Relaxed structures from a DFT study of the reaction Si-O + H2 → Si-H + H-O of one molecule with one Si-O bond in porous organosilicate glass (SiCOH) with two methyl groups to three Si (modelled as Si27C18O45H54)

They can include metastable forms, forms that only their symmetry keeps from distorting, and reference structures, such as a clean host or a free molecule. Many lattices were held, and may come from another functional. Learned potentials proposed many of the starting structures, and made any amorphous part.

A cell of the film with the gas or its products, at a minimum along the reaction's path (18 C, 56 H, 45 O and 27 Si atoms), relaxed in r2SCAN+rVV10:
146
Lattice="12.8993 0.5674 -0.1927 0.5635 13.8189 0.6323 -0.2116 0.6282 13.1266" pbc="T T T"
Si 7.51 0.426 0.328
H 8.172 2.769 0.258
O 10.173 6.742 0.535
O 0.757 3.038 0.566
H 3.876 0.635 0.717
O 0.902 12.346 0.808
C 7.582 2.152 0.944
H 6.589 2.599 1.049
O 6.931 10.761 1.059
O 9.514 13.507 1.134
O 1.981 6.059 1.252
O 10.926 11.349 1.624
O 0.663 0.669 1.693
O 6.963 13.349 1.747
H 4.204 11.893 1.834
Si 0.401 2.239 1.915
H 8.076 2.185 1.92
O 12.406 6.654 1.93
Si 10.779 6.686 2.042
O 11.751 3.099 2.12
Si 6.616 11.829 2.244
Si 10.547 12.832 2.177
H 0.934 8.815 2.276
Si 0.595 12.987 2.266
O 11.884 13.724 2.264
Si 1.049 6.398 2.542
O 10.313 5.269 2.715
H 10.614 9.04 2.743
C 4.845 11.738 2.709
H 9.089 8.184 3
O 1.345 2.779 3.124
C 1.241 8.141 3.083
C 10.178 8.089 3.062
H 4.607 10.758 3.135
Si 11.083 3.988 3.311
H 2.277 8.369 3.35
O 7.582 11.454 3.5
H 2.333 11.717 3.462
H 4.605 12.502 3.456
H 0.745 10.954 3.592
C 1.268 11.916 3.595
O 9.888 12.747 3.65
O 1.477 5.376 3.741
H 6.976 2.885 3.783
H 0.614 8.348 3.956
H 5.437 2.065 4.087
O 10.035 3.085 4.132
H 10.443 7.924 4.112
Si 1.027 3.914 4.255
O 12.306 4.458 4.294
Si 8.592 12.233 4.512
C 6.361 2.417 4.556
H 1.12 12.375 4.577
H 12.438 1.254 4.719
H 11.706 13.94 4.907
C 11.501 0.797 5.056
O 7.791 13.525 5.089
H 2.19 0.534 5.223
H 6.092 3.193 5.28
Si 7.254 1.036 5.387
Si 10.232 2.081 5.414
H 9.639 10.232 5.459
O 1.798 3.573 5.618
O 8.8 1.405 5.702
H 3.722 1.104 5.912
C 9.154 11.126 5.862
C 2.67 0.899 6.138
H 8.311 10.811 6.484
H 9.872 11.643 6.508
H 12.293 14.03 6.585
O 10.626 2.986 6.7
O 6.562 0.704 6.823
Si 1.836 2.41 6.772
H 12.244 5.627 6.854
O 0.309 2.071 7.204
H 3.208 13.915 7.514
Si 11.886 3.341 7.658
C 12.096 5.161 7.833
H 7.843 3.426 7.886
O 2.602 3.043 8.054
H 1.004 10.359 8.111
Si 6.472 1.409 8.284
H 11.213 5.618 8.293
O 5.038 2.161 8.388
H 8.812 2.134 8.592
C 7.827 2.609 8.615
H 1.78 11.873 8.606
H 0.062 4.825 8.655
C 1.398 10.913 8.97
O 11.582 2.638 9.09
Si 3.713 2.672 9.174
H 2.241 10.349 9.382
H 4.391 4.992 9.536
H 11.878 12.556 9.513
H 7.684 3.045 9.611
O 7.086 14.027 10.016
O 3.149 1.449 10.095
Si 12.993 11.751 10.057
C 4.081 4.165 10.183
H 9.388 5.959 10.2
O 12.414 10.298 10.539
Si 11.952 2.626 10.663
H 3.198 4.485 10.745
H 4.892 3.976 10.895
H 8.379 7.207 10.947
H 3.506 7.389 11.096
H 7.213 9.328 11.072
O -0.081 0.734 11.175
O -0.009 3.375 11.15
C 9.051 6.371 11.157
H 9.786 3.493 11.413
H 9.842 1.721 11.483
O 11.253 8.144 11.471
O 0.755 11.924 11.541
Si 6.861 13.673 11.563
C 10.414 2.636 11.673
H 8.472 5.598 11.674
H 9.835 12.711 11.716
Si 12.272 9.351 11.831
H 5.665 9.83 11.768
O 6.946 1.03 11.857
O 7.631 12.279 11.861
O 5.297 13.517 11.928
O 1.169 5.586 12.025
C 6.701 9.571 12.008
O 10.668 12.402 12.098
Si 3.961 14.442 12.109
Si 10.473 6.906 12.188
C 3.478 7.248 12.181
Si 0.072 4.445 12.358
O 11.516 5.672 12.394
H 4.148 6.42 12.431
O 0.813 8.19 12.443
Si 1.151 13.218 12.403
O 2.758 13.39 12.357
H 6.696 8.677 12.638
H 10.617 2.679 12.749
H 3.868 8.155 12.653
H 4.423 2.446 12.772
Si 1.773 6.917 12.766
Si 7.533 10.97 12.848
C 3.555 1.791 12.892
H 2.665 2.426 12.955
O 11.692 10.192 13.102
O 9.069 10.582 13.218
Si 10.525 11.295 13.285

A cell of the film after the reaction (18 C, 56 H, 45 O and 27 Si atoms), relaxed in r2SCAN+rVV10:
146
Lattice="12.8993 0.5674 -0.1927 0.5635 13.8189 0.6323 -0.2116 0.6282 13.1266" pbc="T T T"
Si 7.512 0.43 0.349
H 8.187 2.772 0.299
O 0.744 3.035 0.55
O 10.161 6.738 0.536
H 3.86 0.643 0.711
O 0.901 12.339 0.799
C 7.591 2.151 0.976
H 6.601 2.603 1.084
O 6.946 10.764 1.082
O 9.518 13.51 1.139
O 1.966 6.06 1.241
O 10.919 11.345 1.633
O 0.665 0.665 1.678
H 4.22 11.891 1.843
O 6.973 13.349 1.776
Si 0.396 2.234 1.899
O 12.395 6.651 1.929
H 8.083 2.171 1.954
Si 10.768 6.678 2.042
O 11.746 3.089 2.108
Si 10.549 12.833 2.182
H 0.942 8.812 2.265
Si 6.625 11.828 2.268
Si 0.599 12.982 2.257
O 11.889 13.719 2.263
Si 1.039 6.395 2.536
O 10.308 5.258 2.714
H 10.593 9.031 2.729
C 4.853 11.734 2.724
H 9.079 8.166 3.019
O 1.344 2.776 3.104
C 1.238 8.138 3.076
C 10.169 8.079 3.064
H 4.611 10.754 3.145
Si 11.08 3.975 3.304
H 2.274 8.357 3.348
H 2.338 11.702 3.441
O 7.592 11.447 3.523
H 4.606 12.497 3.469
H 0.745 10.954 3.587
C 1.276 11.911 3.584
O 1.47 5.371 3.732
O 9.891 12.755 3.655
H 6.999 2.879 3.803
H 0.608 8.354 3.945
H 5.449 2.088 4.133
O 10.034 3.068 4.124
H 10.453 7.927 4.111
Si 1.026 3.905 4.241
O 12.306 4.443 4.284
Si 8.605 12.231 4.527
C 6.389 2.421 4.586
H 1.143 12.374 4.566
H 12.457 1.257 4.711
H 11.728 13.942 4.893
C 11.522 0.794 5.046
O 7.797 13.516 5.108
H 2.204 0.513 5.221
H 6.148 3.201 5.316
Si 7.271 1.027 5.405
Si 10.245 2.071 5.409
H 9.686 10.241 5.455
O 1.802 3.56 5.6
O 8.823 1.381 5.714
H 3.733 1.093 5.907
C 9.185 11.122 5.867
C 2.682 0.887 6.133
H 8.346 10.784 6.482
H 9.892 11.642 6.522
H 12.316 14.022 6.571
O 10.641 2.986 6.686
O 6.579 0.697 6.841
Si 1.847 2.403 6.759
H 12.258 5.624 6.848
O 0.322 2.065 7.199
H 3.221 13.911 7.518
Si 11.898 3.337 7.648
C 12.111 5.156 7.826
H 7.863 3.422 7.882
O 2.619 3.04 8.035
H 0.946 10.37 8.09
Si 6.487 1.414 8.298
H 11.228 5.612 8.288
O 5.057 2.171 8.394
H 8.831 2.129 8.586
C 7.849 2.609 8.616
H 0.077 4.817 8.648
H 1.739 11.877 8.578
C 1.355 10.919 8.945
O 11.586 2.631 9.077
Si 3.72 2.675 9.166
H 2.2 10.348 9.344
H 4.372 5.002 9.535
H 11.848 12.567 9.52
H 7.718 3.052 9.61
Si 12.968 11.76 10.05
O 7.096 14.038 10.037
O 3.154 1.45 10.084
C 4.067 4.171 10.178
H 9.364 5.982 10.194
O 12.393 10.307 10.536
Si 11.945 2.628 10.652
H 3.177 4.482 10.735
H 4.875 3.99 10.895
H 8.366 7.231 10.955
O -0.022 3.382 11.134
H 3.502 7.373 11.088
H 7.158 9.35 11.073
O -0.088 0.74 11.179
C 9.034 6.388 11.155
H 9.777 3.5 11.399
H 9.829 1.727 11.461
O 11.243 8.15 11.475
O 0.749 11.932 11.524
Si 6.859 13.682 11.581
C 10.403 2.64 11.656
H 8.452 5.616 11.669
H 9.832 12.723 11.733
Si 12.263 9.357 11.828
H 5.636 9.844 11.831
O 6.934 1.039 11.882
O 7.63 12.289 11.882
O 5.293 13.522 11.933
O 1.152 5.592 12.015
C 6.681 9.584 12.03
O 10.665 12.408 12.108
Si 3.956 14.448 12.102
Si 10.46 6.911 12.186
C 3.469 7.24 12.173
Si 0.057 4.448 12.345
O 2.752 13.396 12.346
O 11.5 5.672 12.383
H 4.136 6.413 12.434
O 0.808 8.196 12.428
Si 1.146 13.22 12.394
H 3.857 8.149 12.641
H 10.605 2.676 12.733
H 6.698 8.684 12.653
H 4.42 2.448 12.767
Si 1.761 6.919 12.756
C 3.547 1.798 12.884
H 2.66 2.439 12.943
Si 7.532 10.975 12.862
O 11.692 10.195 13.105
O 9.07 10.579 13.218
Si 10.524 11.296 13.29

A cell of the film after the gas was taken out (18 C, 54 H, 45 O and 27 Si atoms), relaxed in r2SCAN+rVV10:
144
Lattice="12.8993 0.5674 -0.1927 0.5635 13.8189 0.6323 -0.2116 0.6282 13.1266" pbc="T T T"
H 8.21 2.703 0.068
O 0.865 2.914 0.463
H 3.869 0.415 0.617
O 10.184 6.67 0.582
C 7.645 2.091 0.778
O 1.123 12.289 0.809
H 6.639 2.509 0.877
Si 8.192 14.159 0.862
O 7.042 10.681 1.047
O 9.662 13.486 1.073
O 1.979 6.107 1.242
O 0.836 0.612 1.72
O 11.03 11.324 1.679
O 7.106 13.273 1.694
H 8.144 2.175 1.75
Si 0.541 2.186 1.861
H 4.346 11.799 1.88
O 12.425 6.649 1.981
O 11.891 3.038 2.075
Si 10.8 6.606 2.088
Si 10.678 12.845 2.15
Si 6.767 11.765 2.223
O 12.042 13.699 2.191
H 0.955 8.831 2.316
Si 0.758 12.937 2.255
Si 1.072 6.414 2.557
O 10.399 5.155 2.732
C 5.01 11.675 2.743
H 10.508 8.94 2.801
O 1.491 2.801 3.028
H 9.041 7.995 3.088
C 10.135 7.964 3.128
C 1.262 8.15 3.117
H 4.794 10.704 3.198
Si 11.216 3.885 3.293
H 2.299 8.373 3.384
H 2.434 11.575 3.425
O 7.776 11.413 3.456
H 4.779 12.455 3.476
H 0.806 10.921 3.622
C 1.389 11.847 3.59
O 10.014 12.829 3.621
H 7.301 2.852 3.735
O 1.547 5.38 3.726
H 0.637 8.35 3.993
H 5.689 2.229 4.13
O 10.207 2.94 4.116
Si 1.154 3.888 4.199
H 10.428 7.818 4.174
O 12.44 4.371 4.266
C 6.675 2.468 4.544
Si 8.735 12.248 4.47
H 12.633 1.155 4.635
H 1.308 12.33 4.567
H 11.925 13.795 4.878
O 7.867 13.506 5.029
H 2.414 0.543 5.072
Si 7.432 0.997 5.35
H 6.542 3.277 5.271
Si 10.426 1.922 5.384
H 9.887 10.313 5.435
O 1.961 3.535 5.538
C 12.285 14.491 5.638
O 9.009 1.212 5.677
H 3.93 1.061 5.831
C 9.348 11.18 5.83
C 2.869 0.864 6.016
H 8.522 10.818 6.449
H 10.031 11.743 6.474
H 12.562 13.928 6.534
Si 2.031 2.361 6.676
O 10.811 2.811 6.684
O 6.696 0.689 6.765
H 12.275 5.507 6.808
O 0.513 1.998 7.12
H 3.368 13.853 7.359
Si 12.082 3.209 7.611
C 12.208 5.035 7.792
O 2.807 2.998 7.95
H 8.042 3.319 7.914
Si 6.632 1.323 8.26
H 11.328 5.442 8.302
O 5.226 2.115 8.414
H 11.889 12.396 8.479
H 8.993 1.99 8.574
C 8.017 2.481 8.619
H 0.192 4.745 8.568
O 11.847 2.47 9.045
Si 3.856 2.613 9.124
H 10.27 12.387 9.207
C 11.304 12.718 9.345
H 11.316 13.813 9.371
H 7.887 2.89 9.628
H 4.498 4.934 9.552
O 7.221 13.885 9.926
O 3.237 1.38 9.993
C 4.16 4.095 10.17
H 9.511 5.846 10.244
Si 12.068 2.653 10.636
H 3.247 4.404 10.688
O 12.257 10.405 10.75
H 4.932 3.903 10.923
H 8.461 7.083 10.949
Si 12.015 12.022 10.883
O -0.011 3.486 11.048
H 3.615 7.348 11.13
H 9.806 3.44 11.186
C 9.138 6.259 11.187
H 7.383 9.127 11.157
O 0.106 0.902 11.402
H 9.943 1.682 11.359
O 0.545 12.141 11.438
C 10.46 2.633 11.529
O 11.302 8.067 11.527
Si 6.961 13.521 11.468
H 8.556 5.483 11.694
O 7.637 12.091 11.771
O 5.382 13.422 11.796
Si 12.291 9.283 11.921
H 5.833 9.525 11.906
O 1.231 5.583 12.035
Si 4.033 14.314 11.972
C 6.896 9.363 12.108
O 2.823 13.238 12.129
C 3.556 7.219 12.214
O 11.001 12.24 12.159
Si 0.14 4.436 12.345
Si 10.521 6.829 12.251
O 0.892 8.188 12.343
Si 1.231 13.255 12.382
O 7.622 14.685 12.401
O 11.597 5.634 12.509
H 4.204 6.384 12.495
H 10.601 2.743 12.611
H 4.439 2.265 12.735
H 3.945 8.125 12.688
C 3.569 1.603 12.808
Si 1.832 6.922 12.755
H 6.997 8.499 12.772
Si 7.645 10.866 12.842
H 2.676 2.233 12.869
O 9.198 10.585 13.229
O 11.758 9.996 13.297
Si 10.674 11.209 13.376

A cell of the film with the gas or its products, at a minimum along the reaction's path (18 C, 56 H, 45 O and 27 Si atoms), relaxed in r2SCAN+rVV10:
146
Lattice="13.1147 -0.3886 -0.0922 -0.3884 13.3201 0.3641 -0.1153 0.3827 12.5071" pbc="T T T"
C 11.524 3.193 0.039
O 3.106 0.994 0.216
C 10.527 10.332 0.405
O 9.464 13 0.368
H 11.463 9.772 0.497
Si 10.839 12.147 0.491
O 0.788 5.039 0.706
Si 2.035 11.026 0.73
Si 7.975 13.03 1.019
O 8.036 1.225 1.147
H 11.439 2.845 1.075
Si 2.226 5.62 1.189
H 9.862 10.015 1.217
O 1.655 9.588 1.333
H 7.98 4.282 1.511
H 6.306 3.708 1.605
Si 3.118 0.331 1.682
H 3.379 3.536 1.754
O 1.919 7.02 1.937
O 2.475 12.05 1.908
O 11.586 12.525 1.892
C 7.26 3.752 2.141
O 4.563 0.577 2.345
C 3.093 4.441 2.301
H 4.468 8.703 2.327
O 7.985 12.037 2.312
Si 7.858 2.06 2.529
Si 2.045 8.52 2.497
H 6.752 9.262 2.483
O 1.989 1.03 2.6
H 4.004 4.884 2.719
H 2.441 4.135 3.125
H 7.11 4.337 3.054
C 3.74 8.845 3.134
O 12.649 10.545 3.249
O 9.275 2.087 3.324
C 7.192 9.569 3.435
Si 11.843 11.948 3.375
O 6.799 1.282 3.503
H 8.219 9.188 3.47
H 3.849 9.87 3.504
Si 5.58 0.228 3.552
Si 7.233 11.397 3.606
O 0.917 8.686 3.659
O 5.731 12.033 3.706
H 4.003 8.158 3.945
Si 1.236 1.066 4.027
H 11.262 6.31 4.051
H 6.626 9.096 4.242
O 10.463 11.676 4.155
O -0.423 13.393 4.344
O 0.708 2.557 4.367
Si 0.228 9.937 4.41
Si 9.853 1.99 4.843
O 11.293 2.732 4.838
H 9.847 7.031 4.846
O 4.856 0.373 4.981
H 2.717 6.127 5.017
C 10.797 6.515 5.02
O 8.011 11.821 4.971
O 2.235 0.61 5.203
O 1.359 10.782 5.206
O 10.083 0.44 5.267
O 12.234 8.964 5.335
Si 12.798 2.712 5.437
Si 9.542 12.161 5.411
H 10.589 5.551 5.494
H 8.527 3.846 5.764
O 0.069 4.643 5.838
Si 3.594 0.207 5.985
H 7.737 2.285 6.045
C 8.703 2.8 6.034
H 3.025 4.688 5.99
C 2.667 5.723 6.033
Si 11.907 7.543 6.06
H 2.426 8.384 6.34
O 0.219 7.19 6.445
Si 0.932 5.742 6.652
H 3.35 6.292 6.669
H 3.946 9.226 6.678
Si 2.021 10.75 6.693
H 12.731 0.628 6.767
H 9.902 10.201 6.842
O 3.086 11.969 6.799
C 12.926 1.687 6.966
H 9.112 2.78 7.05
C 2.893 9.148 6.965
C 10.008 11.284 6.955
H 3.84 2.321 7.226
H 11.056 11.484 7.206
C 3.831 1.255 7.474
H 0.81 2.156 7.502
O 11.197 7.896 7.48
H 12.206 2.023 7.721
O 0.795 10.985 7.744
H 9.392 11.611 7.798
H 4.781 1.018 7.965
H 2.835 8.804 8.003
H 3.025 1.079 8.195
O 0.904 5.395 8.245
H 4.727 10.148 8.924
H 9.795 0.877 8.955
H 4.699 7.223 9.121
Si 11.535 7.942 9.07
Si 0.472 10.756 9.309
O 12.493 9.208 9.403
O 12.312 6.574 9.466
H 10.119 0.638 9.582
H 4.393 5.543 9.582
H 4.604 11.787 9.572
H 2.592 3.532 9.665
Si 0.518 6.049 9.676
H 9.315 7.218 9.795
H 9.436 8.986 9.769
C 4.672 10.73 9.849
O -0.117 12.129 9.936
C 4.557 6.551 9.975
C 9.971 8.065 10.022
H 3.986 2.522 10.106
O 1.843 10.353 10.052
O 1.744 6.974 10.19
H 5.606 10.583 10.397
C 3.151 3.106 10.505
H 5.487 6.545 10.551
O 1.348 0.908 10.698
O 0.218 4.831 10.682
Si 3.233 10.232 10.877
Si 3.144 7.129 11.007
H 6.998 0.218 11.054
H 3.566 3.928 11.098
H 10.167 8.066 11.098
Si 0.003 12.952 11.321
O 3.366 8.695 11.385
Si 2.072 2.08 11.575
O 11.66 13.024 11.752
H 10.992 2.798 11.898
H 6.852 11.863 11.933
H 9.941 10.443 11.962
Si 0.044 4.301 12.216
O 3.141 11.215 12.18
O 0.933 2.944 12.334
C 6.616 12.872 12.287
H 10.797 4.478 12.441
O 3.055 6.277 12.387
O 0.626 11.995 12.472
H 5.605 12.853 12.708

A cell of the film with the gas or its products, at a minimum along the reaction's path (18 C, 56 H, 45 O and 27 Si atoms), relaxed in r2SCAN+rVV10:
146
Lattice="13.1147 -0.3886 -0.0922 -0.3884 13.3201 0.3641 -0.1153 0.3827 12.5071" pbc="T T T"
H 11.045 2.999 0.112
Si 8.554 0.53 0.395
C 11.617 9.188 0.361
Si 10.828 10.863 0.384
C 11.611 3.736 0.69
H 11.034 4.666 0.733
H 10.917 8.418 0.706
Si 2.11 11.205 0.772
O 0.974 5.488 0.981
H 12.489 9.17 1.018
O 8.103 1.927 1.111
Si 2.525 5.856 1.304
Si 3.143 0.652 1.388
H 6.991 9.925 1.379
O 1.805 9.832 1.541
H 11.708 3.349 1.71
O 11.054 11.601 1.814
O 2.632 12.348 1.792
O 4.645 1.021 1.852
H 3.551 3.703 1.867
H 6.55 4.399 1.943
O 8.301 12.72 1.934
O 2.552 7.325 1.974
H 8.247 4.847 2.195
H 8.474 9.699 2.318
O 2.06 1.324 2.384
C 3.307 4.618 2.415
C 7.436 10.044 2.372
H 4.709 9.507 2.452
Si 7.888 2.467 2.627
C 7.421 4.243 2.586
Si 2.398 8.78 2.636
H 4.232 5.005 2.853
Si 7.418 11.794 2.934
O 5.897 12.395 2.982
Si 5.59 0.472 3.057
H 6.905 9.394 3.072
H 2.626 4.34 3.227
C 4.015 9.357 3.285
O 12.721 10.319 3.334
Si 11.763 11.62 3.258
O 6.712 1.59 3.366
O 12.629 12.968 3.438
O 9.253 2.24 3.481
H 7.176 4.61 3.588
Si 1.126 0.965 3.656
O 1.277 8.688 3.807
H 3.932 10.307 3.821
H 4.457 8.617 3.961
O 0.557 2.322 4.324
O 4.68 0.23 4.362
O 10.658 11.527 4.421
O 8.032 11.886 4.437
H 10.755 5.409 4.508
Si 0.12 9.594 4.471
O 2.033 0.184 4.741
O 12.007 8.248 4.802
Si 9.808 1.939 4.977
O 11.272 2.631 5.103
O 10.01 0.346 5.208
H 9.555 6.456 5.299
Si 9.402 12.088 5.286
C 10.503 5.926 5.439
Si 12.8 2.334 5.564
H 2.976 5.609 5.68
O 0.708 10.359 5.764
Si 3.099 13.179 5.752
Si 11.829 7.094 5.935
O 3.112 11.566 6.005
H 8.431 3.662 6.079
H 7.69 2.059 6.19
C 8.641 2.6 6.241
H 10.36 5.162 6.209
O 0.159 6.742 6.208
H 2.648 8.301 6.196
O 0.272 4.101 6.26
H 12.583 0.029 6.426
C 2.685 5.463 6.725
H 9.232 10.083 6.673
Si 2.012 10.585 6.697
C 12.895 0.997 6.832
H 3.586 1.868 6.789
Si 0.855 5.454 6.92
C 9.325 11.156 6.867
C 3.731 0.795 6.953
H 3.083 4.495 7.052
C 2.795 8.958 7.06
H 3.87 9.046 7.232
H 4.743 0.648 7.343
H 0.8 1.269 7.303
H 9.044 2.486 7.253
H 3.162 6.239 7.329
O 11.432 7.831 7.325
H 10.241 11.309 7.45
H 8.475 11.474 7.478
H 3.016 0.46 7.711
H 12.25 1.226 7.687
H 2.341 8.465 7.928
O 1.446 11.384 8.002
O 0.449 5.491 8.501
Si 11.637 8.301 8.857
O 12.419 9.731 8.886
H 4.577 10.166 8.888
H 4.844 7.207 9.111
H 9.405 9.247 9.139
H 1.528 3.354 9.321
Si 0.605 11.002 9.324
H 4.061 11.814 9.274
H 2.888 2.22 9.465
H 9.427 7.521 9.527
O 12.561 7.225 9.642
C 9.979 8.459 9.635
H 4.688 5.561 9.738
C 4.373 10.859 9.707
Si 0.446 6.357 9.869
C 2.313 2.989 9.99
C 4.759 6.613 10.028
O 0.146 12.388 10.02
H 2.987 3.823 10.213
O 1.942 6.908 10.156
H 5.311 11.03 10.246
O 1.591 10.175 10.305
H 5.682 6.744 10.6
H 10.033 8.696 10.699
Si 3.114 10.233 10.893
H 6.961 1.184 10.953
Si 3.303 7.147 11.019
O -0.081 5.411 11.053
O 0.452 1.196 11.185
O 3.45 8.728 11.394
Si 1.589 2.315 11.537
H 7.097 12.822 11.498
Si -0.224 12.938 11.494
C 7.154 0.391 11.682
O 11.326 12.264 11.739
H 10.447 0.523 11.84
H 11.84 9.287 11.867
O 3.113 11.283 12.145
O 9.878 1.211 12.213
O 2.771 1.585 12.402
O 3.233 6.299 12.399
O 0.915 3.447 12.465
H 5.819 13.472 12.544
Si 0.032 4.813 12.566
H 9.265 11.2 12.597
O 0.63 12.133 12.607

A cell of the film after the reaction (18 C, 56 H, 45 O and 27 Si atoms), relaxed in r2SCAN+rVV10:
146
Lattice="13.1147 -0.3886 -0.0922 -0.3884 13.3201 0.3641 -0.1153 0.3827 12.5071" pbc="T T T"
O 2.852 1.154 0.023
O 10.05 0.806 0.188
H 11.091 4.897 0.295
Si 10.777 11.027 0.254
C 11.593 3.931 0.412
C 11.306 9.264 0.399
H 12.374 9.184 0.616
Si 2.185 11.146 0.634
H 10.742 0.343 0.683
Si 8.511 0.585 0.67
O 1.051 5.496 0.713
Si 2.617 5.804 1.033
H 10.76 8.748 1.197
O 7.929 1.963 1.331
O 1.883 9.708 1.276
H 3.662 3.615 1.435
Si 3.058 0.533 1.493
H 11.597 3.68 1.479
H 6.743 9.999 1.609
O 11.137 11.872 1.626
O 2.704 7.223 1.801
O 2.587 12.228 1.773
O 4.521 0.936 2.039
C 3.37 4.471 2.052
H 6.52 4.508 2.112
O 8.115 12.751 2.193
Si 2.315 8.648 2.433
H 8.293 9.754 2.43
O 1.93 1.127 2.485
H 8.209 4.878 2.488
H 4.262 4.827 2.577
C 7.256 10.079 2.573
H 4.565 9.513 2.679
Si 7.731 2.513 2.846
H 2.655 4.11 2.799
C 7.335 4.306 2.812
O 12.56 10.221 3.053
Si 11.671 11.569 3.128
Si 7.26 11.807 3.201
Si 5.44 0.508 3.306
O 0.976 8.442 3.335
H 6.783 9.39 3.277
O 5.751 12.406 3.337
C 3.75 9.299 3.378
O 6.532 1.663 3.571
O 12.529 12.824 3.645
O 9.093 2.24 3.686
Si 1.003 0.883 3.784
H 7.037 4.669 3.801
H 3.526 10.232 3.905
H 4.123 8.569 4.103
Si 0.033 9.476 4.135
O 10.439 11.325 4.134
O 0.398 2.281 4.317
O 4.523 0.368 4.62
O 11.926 8.255 4.693
O 7.936 11.87 4.685
O 1.891 0.23 4.963
O 10.235 0.246 5.038
Si 9.801 1.813 5.078
H 10.605 5.424 5.089
H 2.81 5.891 5.109
O 11.171 2.674 5.2
O 0.916 10.236 5.243
Si 9.458 12 5.248
Si 12.741 2.457 5.557
H 9.519 6.653 5.775
C 10.469 6.127 5.917
O 0.213 4.313 5.983
Si 11.873 7.309 6.014
Si 2.952 13.207 5.975
O 3.016 11.587 6.128
H 3.121 4.548 6.215
C 2.719 5.566 6.151
O 0.193 6.933 6.224
H 3.064 8.401 6.227
H 7.75 1.576 6.397
C 8.682 2.142 6.504
Si 1.866 10.5 6.516
H 8.424 3.205 6.562
Si 0.953 5.567 6.673
H 12.637 0.306 6.773
H 10.398 5.535 6.837
H 3.341 6.212 6.773
H 9.393 10.072 6.763
C 9.645 11.132 6.856
C 12.952 1.33 7
C 2.707 8.971 7.089
C 3.545 0.712 7.242
H 3.436 1.798 7.154
H 10.684 11.194 7.199
O 11.731 8.324 7.28
H 0.88 1.671 7.418
H 9.149 1.856 7.452
H 4.542 0.512 7.649
O 0.894 11.163 7.646
H 9.005 11.575 7.627
H 2.044 8.326 7.671
H 3.568 9.226 7.711
H 12.358 1.685 7.851
H 2.8 0.352 7.959
O 0.833 5.448 8.299
H 4.66 7.316 8.75
H 9.337 7.86 8.867
Si 11.736 8.277 8.905
H 5.128 10.312 8.957
Si 0.695 10.973 9.231
H 4.392 5.656 9.295
H 1.819 3.375 9.392
O 12.378 6.859 9.361
C 10.011 8.409 9.534
O 12.666 9.49 9.46
C 4.594 6.677 9.635
H 9.676 9.45 9.563
H 4.892 11.95 9.586
H 3.177 2.268 9.698
Si 0.521 6.261 9.666
O 0.247 12.403 9.838
O 2.105 10.515 9.858
C 4.956 10.894 9.867
H 5.571 6.679 10.129
O 1.813 7.143 10.085
C 2.509 3.006 10.155
H 3.123 3.846 10.499
H 9.903 7.982 10.533
H 5.832 10.774 10.512
O 0.127 5.191 10.795
Si 3.281 7.258 10.788
Si 3.44 10.367 10.765
H 7.314 1.345 11.015
O 0.547 1.141 11.089
O 3.539 8.808 11.215
Si -0.143 12.888 11.332
O 11.418 12.174 11.527
Si 1.623 2.261 11.58
H 7.281 12.947 11.613
C 7.318 0.533 11.75
H 10.992 9.127 11.966
H 6.284 0.373 12.076
O 3.305 6.333 12.123
O 3.275 11.339 12.069
H 10.893 3.546 12.404
Si 0.076 4.784 12.375
O 0.731 12.047 12.406
O 0.828 3.344 12.483
H 9.212 11.526 12.509
